Relaxed structures: Fm-3m TiC(100) on P-4m2 Ga2AsP(100) [zincblende (110)]

9 cells of TiC(100) on 4 of Ga2AsP(100), with [013] along [011]; the film is strained by +4.8% and −1.4% in the plane and −0.5% along its normal. The learned potential PET-MAD placed the film on the substrate, for up to three pairs of terminations. DFT then relaxed up to 6 Å on each side of the interface, with the rest of the substrate held and the rest of the film rigid, and the same atoms of each slab alone.

The interface (24 As, 54 C, 48 Ga, 24 P and 54 Ti atoms), relaxed in r2SCAN+rVV10:
204
Lattice="3.9122 5.5611 0 -11.7367 5.5611 0 0 0 48" pbc="T T F"
As 0 0.17 6.689
As -7.824 5.731 6.689
As -3.912 5.731 6.689
As 0 5.731 6.689
Ga -5.869 4.547 7.425
Ga -1.957 4.547 7.425
Ga 1.956 4.547 7.425
Ga -5.869 10.108 7.425
Ga 0.007 1.435 8.811
Ga -7.818 6.996 8.811
Ga -3.906 6.996 8.811
Ga 0.007 6.996 8.811
P -5.863 2.784 8.958
P -1.951 2.784 8.958
P -9.775 8.345 8.958
P -5.863 8.345 8.958
As 0.004 0.038 10.851
Ga -5.864 4.15 10.909
Ga -1.952 4.15 10.909
Ga 1.96 4.15 10.909
As -7.821 5.599 10.851
As -3.908 5.599 10.851
As 0.004 5.599 10.851
Ga -5.864 9.711 10.909
Ga 0 1.439 12.836
P -5.868 2.781 12.836
P -1.956 2.781 12.836
P 1.956 2.781 12.836
Ga -7.825 7 12.836
Ga -3.912 7 12.836
Ga 0 7 12.836
P -5.868 8.342 12.836
As 0 0 14.792
Ga -5.868 4.122 14.792
Ga -1.956 4.122 14.792
Ga 1.956 4.122 14.792
As -7.825 5.561 14.792
As -3.912 5.561 14.792
As 0 5.561 14.792
Ga -5.868 9.683 14.792
Ga 0 1.439 16.748
P -5.868 2.781 16.748
P -1.956 2.781 16.748
P 1.956 2.781 16.748
Ga -7.825 7 16.748
Ga -3.912 7 16.748
Ga 0 7 16.748
P -5.868 8.342 16.748
As 0 0 18.704
Ga -5.868 4.122 18.704
Ga -1.956 4.122 18.704
Ga 1.956 4.122 18.704
As -7.825 5.561 18.704
As -3.912 5.561 18.704
As 0 5.561 18.704
Ga -5.868 9.683 18.704
Ga 0 1.439 20.661
P -5.868 2.781 20.661
P -1.956 2.781 20.661
P 1.956 2.781 20.661
Ga -7.825 7 20.661
Ga -3.912 7 20.661
Ga 0 7 20.661
P -5.868 8.342 20.661
As 0 0 22.617
Ga -5.868 4.122 22.617
Ga -1.956 4.122 22.617
Ga 1.956 4.122 22.617
As -7.825 5.561 22.617
As -3.912 5.561 22.617
As 0 5.561 22.617
Ga -5.868 9.683 22.617
P -9.7 8.25 24.393
Ga 0.012 1.491 24.543
P -5.843 8.328 24.518
P -1.985 2.764 24.594
Ga -7.739 6.938 24.616
Ga -3.896 6.959 24.633
Ga -0.058 7.029 24.594
P -5.903 2.811 24.663
Ga 2.059 4.272 26.039
Ga -5.926 9.809 26.335
As 0.022 0.194 26.549
As -0.04 5.423 26.475
As -3.906 5.468 26.642
As -7.844 5.558 26.639
Ga -2.004 3.96 26.651
Ga -5.904 4.06 26.747
P 2.054 3.137 28.014
P -5.996 8.416 28.114
Ga 0.241 1.868 28.511
Ga -4.284 6.958 28.499
Ga -7.924 7.229 28.457
Ga 1.09 5.528 28.601
P -2.127 2.433 28.679
P -1.854 8.211 28.758
C -2.459 2.825 30.422
C -5.536 3.407 30.428
C 0.986 5.272 30.53
C -4.987 6.478 30.455
C -8.079 7.064 30.499
C 0.613 2.077 30.566
Ti 2.354 3.396 30.629
C -2.011 5.825 30.636
Ti -0.344 7.086 30.64
Ti -6.335 8.413 30.622
C -7.657 10.189 30.593
Ti -1.067 0.851 30.72
C -8.511 4.053 30.657
Ti -0.76 4.063 30.692
Ti -3.747 4.702 30.665
Ti -6.826 5.248 30.675
Ti -9.818 5.819 30.72
Ti -3.345 7.756 30.78
C -1.153 0.921 32.722
C 2.331 3.383 32.706
C -0.711 4.004 32.695
C -3.758 4.625 32.686
C -6.777 5.262 32.704
C -9.832 5.866 32.729
C -0.279 7.119 32.691
C -6.356 8.334 32.733
Ti 0.614 2.147 32.753
Ti -2.451 2.757 32.754
Ti -5.481 3.398 32.764
Ti 1.039 5.238 32.768
Ti -2.019 5.873 32.776
Ti -5.076 6.502 32.781
Ti -8.083 7.115 32.757
C -3.315 7.729 32.769
Ti -4.627 9.575 32.788
Ti -7.655 10.156 32.781
C -2.445 2.776 34.846
Ti -1.135 0.918 34.887
C 0.593 2.152 34.865
C -5.486 3.393 34.86
Ti 2.333 3.389 34.888
Ti -0.712 4.011 34.887
Ti -3.752 4.632 34.887
Ti -6.796 5.249 34.888
C 1.024 5.247 34.857
Ti -9.832 5.865 34.888
C -2.009 5.86 34.873
C -5.047 6.48 34.864
C -8.095 7.098 34.867
Ti -0.273 7.1 34.885
Ti -3.313 7.722 34.904
Ti -6.363 8.337 34.896
C -4.615 9.579 34.885
C -7.665 10.188 34.875
C -1.141 0.918 37.026
Ti 0.596 2.159 37.019
Ti -2.447 2.777 37.019
Ti -5.49 3.394 37.019
C 2.336 3.39 37.026
C -0.706 4.008 37.026
C -3.749 4.625 37.026
C -6.792 5.243 37.026
Ti 1.031 5.248 37.019
C -9.835 5.861 37.026
Ti -2.012 5.866 37.019
Ti -5.055 6.484 37.019
Ti -8.098 7.102 37.019
C -0.272 7.097 37.026
C -3.315 7.715 37.026
C -6.357 8.333 37.026
Ti -4.62 9.574 37.019
Ti -7.663 10.191 37.019
Ti -1.142 0.921 39.153
C 0.596 2.156 39.168
C -2.447 2.773 39.168
C -5.49 3.391 39.168
Ti 2.335 3.393 39.153
Ti -0.708 4.011 39.153
Ti -3.75 4.628 39.153
Ti -6.793 5.246 39.153
C 1.03 5.245 39.168
Ti -9.836 5.864 39.153
C -2.013 5.863 39.168
C -5.055 6.481 39.168
C -8.098 7.099 39.168
Ti -0.273 7.1 39.153
Ti -3.316 7.718 39.153
Ti -6.359 8.336 39.153
C -4.621 9.57 39.168
C -7.664 10.188 39.168
Ti 0.596 2.156 41.229
Ti -2.447 2.774 41.229
Ti -5.49 3.392 41.229
Ti 1.031 5.246 41.229
Ti -2.012 5.864 41.229
Ti -5.055 6.482 41.229
Ti -8.098 7.099 41.229
Ti -4.62 9.571 41.229
Ti -7.663 10.189 41.229
C -1.143 0.92 41.324
C 2.335 3.392 41.324
C -0.708 4.009 41.324
C -3.751 4.627 41.324
C -6.794 5.245 41.324
C -9.837 5.863 41.324
C -0.273 7.099 41.324
C -3.316 7.717 41.324
C -6.359 8.335 41.324

The strained slab of Fm-3m TiC(100) alone (54 C and 54 Ti atoms), relaxed in r2SCAN+rVV10:
108
Lattice="3.9122 5.5611 0 -11.7367 5.5611 0 0 0 24" pbc="T T F"
C 0.603 2.159 6.618
C -2.44 2.777 6.618
C -5.483 3.395 6.618
C 1.037 5.248 6.618
C -2.006 5.866 6.618
C -5.048 6.484 6.618
C -8.091 7.102 6.618
C -4.614 9.574 6.618
C -7.657 10.191 6.618
Ti -1.135 0.922 6.717
Ti 2.342 3.394 6.717
Ti -0.701 4.012 6.717
Ti -3.744 4.63 6.717
Ti -6.786 5.248 6.717
Ti -9.829 5.866 6.717
Ti -0.266 7.101 6.717
Ti -3.309 7.719 6.717
Ti -6.352 8.337 6.717
C -1.135 0.922 8.771
Ti 0.603 2.159 8.8
Ti -2.44 2.777 8.8
Ti -5.483 3.395 8.8
C 2.342 3.394 8.771
C -0.701 4.012 8.771
C -3.744 4.63 8.771
C -6.786 5.248 8.771
Ti 1.038 5.248 8.8
C -9.829 5.866 8.771
Ti -2.005 5.866 8.8
Ti -5.048 6.484 8.8
Ti -8.091 7.102 8.8
C -0.266 7.102 8.771
C -3.309 7.719 8.771
C -6.352 8.337 8.771
Ti -4.613 9.574 8.8
Ti -7.656 10.191 8.8
Ti -1.135 0.922 10.931
C 0.603 2.159 10.916
C -2.44 2.776 10.916
C -5.483 3.394 10.916
Ti 2.342 3.394 10.931
Ti -0.701 4.012 10.931
Ti -3.743 4.63 10.931
Ti -6.786 5.248 10.931
C 1.038 5.248 10.916
Ti -9.829 5.866 10.931
C -2.005 5.866 10.916
C -5.048 6.484 10.916
C -8.091 7.102 10.916
Ti -0.266 7.102 10.931
Ti -3.309 7.72 10.931
Ti -6.352 8.337 10.931
C -4.613 9.573 10.916
C -7.656 10.191 10.916
C -1.134 0.92 13.079
Ti 0.603 2.16 13.071
Ti -2.44 2.778 13.071
Ti -5.483 3.396 13.071
C 2.343 3.391 13.079
C -0.7 4.009 13.079
C -3.743 4.627 13.079
C -6.785 5.245 13.079
Ti 1.038 5.25 13.071
C -9.828 5.863 13.079
Ti -2.005 5.868 13.071
Ti -5.048 6.486 13.071
Ti -8.091 7.104 13.071
C -0.265 7.099 13.079
C -3.308 7.717 13.079
C -6.351 8.335 13.079
Ti -4.613 9.575 13.071
Ti -7.656 10.193 13.071
Ti -1.135 0.923 15.205
C 0.602 2.157 15.221
C -2.44 2.775 15.221
C -5.483 3.393 15.221
Ti 2.342 3.395 15.205
Ti -0.701 4.012 15.205
Ti -3.744 4.63 15.205
Ti -6.787 5.248 15.205
C 1.037 5.247 15.221
Ti -9.829 5.866 15.205
C -2.006 5.865 15.221
C -5.049 6.483 15.221
C -8.091 7.1 15.221
Ti -0.266 7.102 15.205
Ti -3.309 7.72 15.205
Ti -6.352 8.338 15.205
C -4.614 9.572 15.221
C -7.657 10.19 15.221
Ti 0.603 2.158 17.282
Ti -2.44 2.776 17.282
Ti -5.483 3.394 17.282
Ti 1.037 5.248 17.282
Ti -2.005 5.865 17.282
Ti -5.048 6.483 17.282
Ti -8.091 7.101 17.282
Ti -4.613 9.573 17.282
Ti -7.656 10.191 17.282
C -1.136 0.922 17.377
C 2.342 3.393 17.377
C -0.701 4.011 17.377
C -3.744 4.629 17.377
C -6.787 5.247 17.377
C -9.83 5.865 17.377
C -0.266 7.101 17.377
C -3.309 7.719 17.377
C -6.352 8.336 17.377

The interface (24 As, 54 C, 48 Ga, 24 P and 54 Ti atoms), relaxed in r2SCAN+rVV10:
204
Lattice="3.9122 5.5611 0 -11.7367 5.5611 0 0 0 48" pbc="T T F"
P -5.868 2.947 6.712
P -1.956 2.947 6.712
P 1.956 2.947 6.712
P -5.868 8.508 6.712
Ga -0.001 1.808 7.254
Ga -7.826 7.369 7.254
Ga -3.914 7.369 7.254
Ga -0.001 7.369 7.254
Ga -5.863 4.116 8.78
Ga -1.951 4.116 8.78
Ga 1.962 4.116 8.78
As -7.82 5.553 8.824
As -3.907 5.553 8.824
As 0.005 5.553 8.824
Ga -5.863 9.678 8.78
As -7.82 11.114 8.824
Ga 0.002 1.444 10.795
P -5.867 2.796 10.781
P -1.955 2.796 10.781
P 1.958 2.796 10.781
Ga -7.823 7.005 10.795
Ga -3.91 7.005 10.795
Ga 0.002 7.005 10.795
P -5.867 8.357 10.781
As 0 0 12.742
Ga -5.868 4.122 12.742
Ga -1.956 4.122 12.742
Ga 1.956 4.122 12.742
As -7.825 5.561 12.742
As -3.912 5.561 12.742
As 0 5.561 12.742
Ga -5.868 9.683 12.742
Ga 0 1.439 14.698
P -5.868 2.781 14.698
P -1.956 2.781 14.698
P 1.956 2.781 14.698
Ga -7.825 7 14.698
Ga -3.912 7 14.698
Ga 0 7 14.698
P -5.868 8.342 14.698
As 0 0 16.654
Ga -5.868 4.122 16.654
Ga -1.956 4.122 16.654
Ga 1.956 4.122 16.654
As -7.825 5.561 16.654
As -3.912 5.561 16.654
As 0 5.561 16.654
Ga -5.868 9.683 16.654
Ga 0 1.439 18.61
P -5.868 2.781 18.61
P -1.956 2.781 18.61
P 1.956 2.781 18.61
Ga -7.825 7 18.61
Ga -3.912 7 18.61
Ga 0 7 18.61
P -5.868 8.342 18.61
As 0 0 20.566
Ga -5.868 4.122 20.566
Ga -1.956 4.122 20.566
Ga 1.956 4.122 20.566
As -7.825 5.561 20.566
As -3.912 5.561 20.566
As 0 5.561 20.566
Ga -5.868 9.683 20.566
Ga 0 1.439 22.522
P -5.868 2.781 22.522
P -1.956 2.781 22.522
P 1.956 2.781 22.522
Ga -7.825 7 22.522
Ga -3.912 7 22.522
Ga 0 7 22.522
P -5.868 8.342 22.522
As 0.069 5.478 24.314
Ga -1.958 4.188 24.433
As -11.721 5.563 24.443
Ga 2.031 4.077 24.508
Ga -5.934 4.16 24.491
As -3.951 5.56 24.508
Ga -5.868 9.656 24.527
As -7.87 5.6 24.575
Ga 0.108 7.126 25.998
Ga -0.065 1.589 26.268
P -1.956 2.968 26.41
P -1.969 8.209 26.367
P 1.923 2.8 26.514
Ga -3.967 6.93 26.523
P -5.901 8.281 26.529
Ga -7.891 6.963 26.651
As 0.053 5.879 27.973
As -0.129 0.111 28.07
Ga 1.848 4.333 28.38
Ga -1.799 4.51 28.408
Ga -6.234 9.658 28.411
Ga -4.992 2.759 28.54
As -4.21 5.253 28.534
As -7.745 5.368 28.604
C 1.646 4.229 30.443
C -7 9.206 30.398
C -4.939 2.453 30.471
C -1.407 4.814 30.512
C -4.473 5.563 30.472
C -7.536 6.136 30.457
C -1.851 1.8 30.564
Ti 3.377 5.582 30.615
Ti 0.334 6.141 30.604
C -10.524 6.784 30.632
Ti -8.834 7.971 30.643
C -4.025 8.572 30.61
Ti -0.1 2.994 30.681
Ti -3.093 3.608 30.681
Ti -6.261 4.275 30.652
Ti -9.268 4.924 30.746
Ti -2.781 6.803 30.667
Ti -5.761 7.429 30.65
Ti -4.892 2.414 32.748
C -0.114 3.046 32.696
C -3.168 3.659 32.691
C -6.206 4.292 32.683
Ti 1.635 4.285 32.73
C -9.247 4.904 32.74
Ti -1.401 4.885 32.724
Ti -4.463 5.497 32.733
C 3.363 5.507 32.706
Ti -7.502 6.139 32.749
C 0.311 6.122 32.678
C -2.726 6.746 32.672
C -5.778 7.37 32.671
C -8.795 7.999 32.68
Ti -1.853 1.78 32.751
Ti -10.555 6.749 32.759
Ti -4.036 8.61 32.757
Ti -7.091 9.235 32.76
C -1.858 1.803 34.848
C -4.904 2.424 34.83
C 1.623 4.275 34.837
C -1.424 4.89 34.837
C -4.46 5.516 34.828
C -7.505 6.132 34.839
C -7.066 9.219 34.839
Ti -0.114 3.042 34.861
Ti -3.152 3.657 34.861
Ti -6.202 4.277 34.864
Ti -9.245 4.899 34.88
Ti 3.354 5.517 34.871
Ti 0.317 6.127 34.862
Ti -2.728 6.748 34.864
C -10.547 6.756 34.858
Ti -5.768 7.371 34.865
Ti -8.816 7.988 34.863
C -4.028 8.6 34.851
Ti -1.856 1.808 36.994
Ti -4.899 2.426 36.994
C -0.116 3.039 37.002
C -3.159 3.657 37.002
C -6.202 4.275 37.002
Ti 1.621 4.28 36.994
C -9.245 4.893 37.002
Ti -1.422 4.897 36.994
Ti -4.465 5.515 36.994
C 3.361 5.51 37.002
Ti -7.507 6.133 36.994
C 0.318 6.128 37.002
C -2.724 6.746 37.002
Ti -10.55 6.751 36.994
C -5.767 7.364 37.002
C -8.81 7.982 37.002
Ti -4.03 8.605 36.994
Ti -7.073 9.223 36.994
C -1.857 1.805 39.143
C -4.9 2.422 39.143
Ti -0.117 3.042 39.128
Ti -3.16 3.66 39.128
Ti -6.203 4.278 39.128
C 1.621 4.276 39.143
Ti -9.246 4.896 39.128
C -1.422 4.894 39.143
C -4.465 5.512 39.143
Ti 3.36 5.514 39.128
C -7.508 6.13 39.143
Ti 0.317 6.131 39.128
C -10.551 6.748 39.143
Ti -2.725 6.749 39.128
Ti -5.768 7.367 39.128
Ti -8.811 7.985 39.128
C -4.03 8.602 39.143
C -7.073 9.22 39.143
Ti -1.857 1.805 41.205
Ti -4.899 2.423 41.205
Ti 1.621 4.277 41.205
Ti -1.422 4.895 41.205
Ti -4.465 5.513 41.205
Ti -7.507 6.131 41.205
Ti -10.55 6.749 41.205
Ti -4.03 8.602 41.205
Ti -7.073 9.22 41.205
C -0.118 3.041 41.299
C -3.161 3.658 41.299
C -6.203 4.276 41.299
C -9.246 4.894 41.299
C 3.36 5.512 41.299
C 0.317 6.13 41.299
C -2.726 6.748 41.299
C -5.769 7.366 41.299
C -8.812 7.984 41.299
